Relaxed surfaces of Ca3Cu4Zn4 (I-43m)

Miller indices refer to the conventional cell with roughly a = 7.6 Å. A slab's termination, or an adsorbate's site, needn't be the most stable one. Unless it was free, the lattice is the bulk crystal's, which may come from another functional.

A (321) slab with OH added as an adsorbate (15 Ca, 20 Cu, 1 H, 1 O and 20 Zn atoms), relaxed in r2SCAN with the first 29 atoms held:
57
Lattice="6.4675 0 0 -2.1558 16.1329 0 0 0 24.2073" pbc="T T F"
Ca -0.402 9.855 6.227
Zn 1.768 2.298 6.323
Cu 5.844 2.332 6.45
Zn 2.831 10.075 6.739
Cu 3.771 3.666 6.886
Cu 1.637 7.854 6.915
Zn -1.542 12.674 6.886
Ca 0.064 5.198 6.99
Ca 1.803 13.159 7.1
Cu 3.794 1.262 7.269
Zn 3.162 5.929 7.353
Ca -2.111 16.01 8.057
Cu 3.709 8.18 8.228
Zn -0.446 7.866 8.375
Zn 5.19 2.759 8.692
Zn 0.913 15.644 8.659
Cu 1.562 9.44 8.777
Cu -0.529 13.559 8.835
Cu 1.639 6.961 9.214
Ca 2.156 2.881 9.254
Ca 4.312 10.947 9.254
Zn 0.856 11.541 9.46
Ca 4.312 5.762 10.252
Cu 1.552 13.828 10.252
Zn 3.9 13.828 10.252
Zn 3.012 8.524 10.633
Zn 0.856 5.287 10.663
Cu -0.517 15.211 10.731
Cu 5.95 3.181 10.811
Ca 4.293 0.644 11.248
Ca -0.034 8.636 11.219
Cu -0.506 12.743 11.177
Zn 0.915 1.155 11.563
Cu 1.659 3.458 12.076
Zn 3.99 3.492 12.35
Ca 2.062 11.421 12.315
Zn 0.908 14.298 12.585
Zn -1.25 11.136 12.668
Cu -0.368 4.826 12.754
Cu 3.911 8.954 12.775
Ca 4.201 14.38 13.129
Cu 6.103 2.381 13.257
Ca 2.053 6.588 13.4
Zn 5.286 6.908 13.569
Cu -0.424 9.274 14.113
Zn 4.888 0.82 14.525
Zn 1.403 3.749 14.457
Ca 1.859 0.643 14.641
Cu 4.013 10.63 14.657
Cu 1.91 14.686 14.704
Zn 1.846 9.58 14.79
Cu 3.934 8.216 15.072
Ca 4.598 4.161 15.196
O -1.197 14.724 15.208
Zn 2.752 12.493 15.269
Ca -0.271 12.611 15.319
H 4.456 14.8 15.74

A (321) slab (15 Ca, 20 Cu and 20 Zn atoms), relaxed in r2SCAN with the first 27 atoms held:
55
Lattice="6.4675 0 0 -2.1558 16.1329 0 0 0 24.2073" pbc="T T F"
Zn 3.09 12.722 6.362
Ca 0.015 12.13 6.468
Ca 4.389 4.198 6.56
Cu 3.844 8.158 6.624
Cu 3.891 10.617 7.027
Cu 1.85 14.671 7
Zn 5.145 0.646 7.083
Zn 1.069 3.869 7.111
Zn 1.782 9.414 7.192
Ca 2.116 1.016 7.425
Cu -0.548 9.223 7.564
Zn 5.224 6.893 8.133
Ca 2.021 6.479 8.374
Cu 5.966 2.361 8.464
Ca 4.283 14.385 8.579
Cu 3.791 8.931 8.9
Cu -0.497 4.826 8.988
Zn -1.3 11.049 9.048
Zn 0.856 14.286 9.078
Cu 1.552 3.457 9.46
Zn 3.9 3.457 9.46
Ca 2.156 11.523 9.46
Zn 0.856 1.17 10.252
Ca 4.312 0.576 10.457
Ca 0 8.643 10.457
Cu -0.517 12.722 10.498
Cu 5.95 3.181 10.896
Zn 0.895 5.315 11.024
Cu -0.531 15.207 11.038
Zn 2.993 8.39 11.054
Ca 4.357 5.684 11.524
Cu 1.511 13.791 11.486
Zn 3.849 13.874 11.545
Ca 4.209 10.925 12.239
Zn 0.793 11.494 12.254
Ca 2.09 2.85 12.451
Cu 1.8 6.828 12.582
Cu 1.615 9.392 12.895
Cu -0.581 13.506 12.896
Zn 5.174 2.748 13.008
Zn 0.904 15.642 13.051
Zn -0.331 7.731 13.311
Cu 3.831 8.206 13.447
Ca -2.102 15.99 13.731
Cu 3.803 1.258 14.435
Zn 3.343 5.984 14.451
Ca 1.725 13.19 14.604
Zn 4.745 12.501 14.725
Cu 3.795 3.667 14.815
Ca 0.2 5.162 14.798
Cu 1.784 7.897 14.798
Zn 2.928 10.184 14.872
Cu 5.871 2.33 15.242
Ca -0.358 9.822 15.324
Zn 1.798 2.294 15.408

A (110) slab with H added as an adsorbate (6 Ca, 8 Cu, 1 H and 8 Zn atoms), relaxed in r2SCAN with the first 11 atoms held:
23
Lattice="6.4675 0 0 -2.1558 6.0976 0 0 0 24.7522" pbc="T T F"
Cu 1.674 2.367 6.413
Ca 4.271 6.041 7.308
Zn 3.104 0.643 7.426
Zn -0.429 3.141 7.426
Cu 3.704 3.032 7.637
Cu 1.624 4.503 7.637
Cu 1.589 2.247 8.771
Zn 3.012 4.259 9.623
Ca 4.312 1.524 10.167
Ca 0 4.573 10.167
Zn 0.856 1.21 10.711
Cu 3.784 5.359 11.546
Zn 3.901 0.04 12.717
Zn 5.113 3.6 12.73
Ca 2.086 3.077 12.779
Cu -0.587 6.012 12.812
Cu -0.478 1.433 12.898
Cu 3.815 5.326 14.046
Zn 1.068 1.186 14.911
Ca 4.255 1.013 15.509
Ca -0.35 4.142 15.493
Zn 2.879 3.732 15.652
H 4.314 3.05 16.482

A (110) slab with H added as an adsorbate (6 Ca, 8 Cu, 1 H and 8 Zn atoms), relaxed in r2SCAN with the first 11 atoms held:
23
Lattice="6.4675 0 0 -2.1558 6.0976 0 0 0 24.7522" pbc="T T F"
Zn 2.789 3.945 6.628
Ca 4.303 1.247 6.793
Ca -0.258 4.473 6.793
Zn 0.968 1.369 7.334
Cu 3.823 5.407 8.177
Cu 1.552 0 9.444
Zn 3.9 0 9.444
Cu -0.517 1.463 9.444
Ca 2.156 3.049 9.444
Zn -1.3 3.677 9.444
Cu 3.794 5.366 10.711
Zn 0.873 1.237 11.487
Ca 4.387 1.461 12.176
Ca -0.085 4.625 12.174
Zn 3.036 4.292 12.66
Cu 1.574 2.227 13.443
Cu 3.599 2.929 14.638
Cu 1.562 4.371 14.637
Zn 3.033 0.528 14.75
Zn -0.516 3.041 14.747
Ca 4.187 5.926 15.263
Cu 1.52 2.153 15.848
H 0.838 1.182 16.853

A (110) slab with CH3 added as an adsorbate (1 C, 6 Ca, 8 Cu, 3 H and 8 Zn atoms), relaxed in r2SCAN with the first 11 atoms held:
26
Lattice="6.4675 0 0 -2.1558 6.0976 0 0 0 24.7522" pbc="T T F"
Zn 2.789 3.945 6.628
Ca 4.303 1.247 6.793
Ca -0.258 4.473 6.793
Zn 0.968 1.369 7.334
Cu 3.823 5.407 8.177
Cu 1.552 0 9.444
Zn 3.9 0 9.444
Cu -0.517 1.463 9.444
Ca 2.156 3.049 9.444
Zn -1.3 3.677 9.444
Cu 3.794 5.366 10.711
Zn 0.876 1.236 11.493
Ca 4.394 1.495 12.156
Ca -0.053 4.639 12.157
Zn 3.043 4.3 12.664
Cu 1.567 2.215 13.462
Cu 3.597 2.927 14.642
Cu 1.567 4.364 14.643
Zn 3.053 0.528 14.707
Zn -0.515 3.055 14.71
Ca 4.202 5.94 15.209
Cu 1.505 2.123 15.872
C 0.731 1.02 17.335
H -1.062 6.083 17.448
H 6.103 1.019 17.454
H 1.103 1.539 18.222

A (110) slab with CH3 added as an adsorbate (1 C, 6 Ca, 8 Cu, 3 H and 8 Zn atoms), relaxed in r2SCAN with the first 11 atoms held:
26
Lattice="6.4675 0 0 -2.1558 6.0976 0 0 0 24.7522" pbc="T T F"
Cu 1.674 2.367 6.413
Ca 4.271 6.041 7.308
Zn 3.104 0.643 7.426
Zn -0.429 3.141 7.426
Cu 3.704 3.032 7.637
Cu 1.624 4.503 7.637
Cu 1.589 2.247 8.771
Zn 3.012 4.259 9.623
Ca 4.312 1.524 10.167
Ca 0 4.573 10.167
Zn 0.856 1.21 10.711
Cu 3.793 5.347 11.546
Zn 3.907 0.022 12.712
Zn 5.124 3.599 12.735
Ca 2.1 3.067 12.804
Cu -0.581 6.014 12.8
Cu -0.478 1.427 12.883
Cu 3.817 5.329 14.051
Zn 1.057 1.166 14.905
Ca 4.224 1.061 15.475
Ca -0.336 4.162 15.479
Zn 2.91 3.76 15.681
H 5.451 2.492 17.227
C 4.46 3.002 17.182
H 4.607 3.939 17.734
H 3.826 2.399 17.846

A (110) slab with CH3 added as an adsorbate (1 C, 6 Ca, 8 Cu, 3 H and 8 Zn atoms), relaxed in r2SCAN with the first 11 atoms held:
26
Lattice="6.4675 0 0 -2.1558 6.0976 0 0 0 24.7522" pbc="T T F"
Cu 1.674 2.367 6.413
Ca 4.271 6.041 7.308
Zn 3.104 0.643 7.426
Zn -0.429 3.141 7.426
Cu 3.704 3.032 7.637
Cu 1.624 4.503 7.637
Cu 1.589 2.247 8.771
Zn 3.012 4.259 9.623
Ca 4.312 1.524 10.167
Ca 0 4.573 10.167
Zn 0.856 1.21 10.711
Cu 3.773 5.37 11.557
Ca 2.197 3.041 12.688
Cu 5.888 1.49 12.771
Zn -1.273 3.729 12.793
Zn 1.707 6.073 12.809
Cu 1.522 0.056 12.857
Cu 3.795 5.452 14.079
Zn 0.838 1.501 14.842
Zn 2.786 3.766 15.458
Ca -0.302 4.487 15.558
Ca 4.13 1.005 15.651
C 0.921 5.73 17.402
H 2.646 0.597 17.728
H 1.948 5.708 17.805
H 0.401 4.989 18.029

A (321) slab with H added as an adsorbate (15 Ca, 20 Cu, 1 H and 20 Zn atoms), relaxed in r2SCAN with the first 27 atoms held:
56
Lattice="6.4675 0 0 -2.1558 16.1329 0 0 0 24.2073" pbc="T T F"
Zn 3.09 12.722 6.362
Ca 0.015 12.13 6.468
Ca 4.389 4.198 6.56
Cu 3.844 8.158 6.624
Cu 3.891 10.617 7.027
Cu 1.85 14.671 7
Zn 5.145 0.646 7.083
Zn 1.069 3.869 7.111
Zn 1.782 9.414 7.192
Ca 2.116 1.016 7.425
Cu -0.548 9.223 7.564
Zn 5.224 6.893 8.133
Ca 2.021 6.479 8.374
Cu 5.966 2.361 8.464
Ca 4.283 14.385 8.579
Cu 3.791 8.931 8.9
Cu -0.497 4.826 8.988
Zn -1.3 11.049 9.048
Zn 0.856 14.286 9.078
Cu 1.552 3.457 9.46
Zn 3.9 3.457 9.46
Ca 2.156 11.523 9.46
Zn 0.856 1.17 10.252
Ca 4.312 0.576 10.457
Ca 0 8.643 10.457
Cu -0.517 12.722 10.498
Cu 5.95 3.181 10.896
Zn 0.884 5.302 11.036
Cu -0.547 15.209 11.034
Zn 2.99 8.399 11.066
Cu 1.52 13.831 11.495
Ca 4.319 5.653 11.569
Zn 3.856 13.88 11.555
Zn 0.883 11.542 12.242
Ca 4.262 10.932 12.265
Ca 2.005 2.775 12.488
Cu 1.737 6.859 12.587
Cu 1.568 9.409 12.881
Cu -0.563 13.49 12.876
Zn 5.114 2.671 12.977
Zn 0.807 15.681 13.053
Zn -0.396 7.793 13.329
Cu 3.764 8.247 13.47
Ca 4.277 15.825 13.98
Cu 3.737 1.276 14.465
Zn 3.281 6.03 14.468
Zn 4.572 12.659 14.746
Ca 1.639 13.276 14.712
Cu 3.755 3.699 14.771
Ca 0.156 5.192 14.769
Cu 1.713 7.96 14.804
Zn 2.846 10.287 14.838
Cu 5.825 2.357 15.221
Ca -0.444 9.961 15.281
Zn 1.749 2.332 15.439
H 3.673 14.014 15.359

A (321) slab with H added as an adsorbate (15 Ca, 20 Cu, 1 H and 20 Zn atoms), relaxed in r2SCAN with the first 27 atoms held:
56
Lattice="6.4675 0 0 -2.1558 16.1329 0 0 0 24.2073" pbc="T T F"
Zn 3.09 12.722 6.362
Ca 0.015 12.13 6.468
Ca 4.389 4.198 6.56
Cu 3.844 8.158 6.624
Cu 3.891 10.617 7.027
Cu 1.85 14.671 7
Zn 5.145 0.646 7.083
Zn 1.069 3.869 7.111
Zn 1.782 9.414 7.192
Ca 2.116 1.016 7.425
Cu -0.548 9.223 7.564
Zn 5.224 6.893 8.133
Ca 2.021 6.479 8.374
Cu 5.966 2.361 8.464
Ca 4.283 14.385 8.579
Cu 3.791 8.931 8.9
Cu -0.497 4.826 8.988
Zn -1.3 11.049 9.048
Zn 0.856 14.286 9.078
Cu 1.552 3.457 9.46
Zn 3.9 3.457 9.46
Ca 2.156 11.523 9.46
Zn 0.856 1.17 10.252
Ca 4.312 0.576 10.457
Ca 0 8.643 10.457
Cu -0.517 12.722 10.498
Cu 5.95 3.181 10.896
Zn 0.889 5.31 11.023
Cu -0.498 15.214 11.041
Zn 2.989 8.442 11.075
Ca 4.343 5.697 11.51
Cu 1.534 13.767 11.501
Zn 3.864 13.908 11.482
Zn 0.785 11.486 12.235
Ca 4.186 10.981 12.316
Ca 2.079 2.838 12.46
Cu 1.777 6.85 12.56
Cu -0.578 13.508 12.872
Zn 5.161 2.72 12.996
Cu 1.626 9.428 12.956
Zn 0.943 15.56 13.109
Zn -0.326 7.795 13.328
Cu 3.828 8.161 13.435
Ca -2.111 15.951 13.746
Cu 3.796 1.242 14.435
Zn 3.284 5.94 14.422
Ca 1.684 12.993 14.706
Cu 3.79 3.643 14.812
Ca 0.148 5.172 14.757
Cu 1.775 7.869 14.803
Zn 3.03 10.065 14.922
Zn -1.563 12.487 14.856
Cu 5.871 2.319 15.23
Zn 1.792 2.281 15.416
Ca -0.292 9.856 15.428
H -0.158 12.083 15.883

A (321) slab with H added as an adsorbate (15 Ca, 20 Cu, 1 H and 20 Zn atoms), relaxed in r2SCAN with the first 27 atoms held:
56
Lattice="6.4675 0 0 -2.1558 16.1329 0 0 0 24.2073" pbc="T T F"
Zn 3.09 12.722 6.362
Ca 0.015 12.13 6.468
Ca 4.389 4.198 6.56
Cu 3.844 8.158 6.624
Cu 3.891 10.617 7.027
Cu 1.85 14.671 7
Zn 5.145 0.646 7.083
Zn 1.069 3.869 7.111
Zn 1.782 9.414 7.192
Ca 2.116 1.016 7.425
Cu -0.548 9.223 7.564
Zn 5.224 6.893 8.133
Ca 2.021 6.479 8.374
Cu 5.966 2.361 8.464
Ca 4.283 14.385 8.579
Cu 3.791 8.931 8.9
Cu -0.497 4.826 8.988
Zn -1.3 11.049 9.048
Zn 0.856 14.286 9.078
Cu 1.552 3.457 9.46
Zn 3.9 3.457 9.46
Ca 2.156 11.523 9.46
Zn 0.856 1.17 10.252
Ca 4.312 0.576 10.457
Ca 0 8.643 10.457
Cu -0.517 12.722 10.498
Cu 5.95 3.181 10.896
Zn 0.887 5.333 11.015
Zn 2.984 8.358 11.062
Cu -0.537 15.204 11.051
Ca 4.335 5.653 11.513
Cu 1.506 13.779 11.489
Zn 3.847 13.843 11.549
Ca 4.229 10.873 12.234
Zn 0.806 11.45 12.225
Ca 2.033 2.9 12.521
Cu 1.753 6.821 12.614
Cu 1.578 9.345 12.948
Cu -0.581 13.482 12.9
Zn 5.145 2.763 13
Zn 0.913 15.617 13.073
Zn -0.417 7.731 13.174
Cu 3.755 8.153 13.513
Ca -2.099 15.984 13.725
Cu 3.818 1.251 14.443
Zn 3.308 5.914 14.411
Ca 1.751 13.107 14.566
Zn 4.81 12.368 14.721
Cu 3.83 3.646 14.858
Cu 1.744 7.831 14.903
Zn 2.948 10.155 14.857
Ca 0.144 5.296 14.951
Cu 5.914 2.359 15.208
Ca -0.403 9.592 15.423
Zn 1.828 2.307 15.455
H 0.709 7.503 16.067
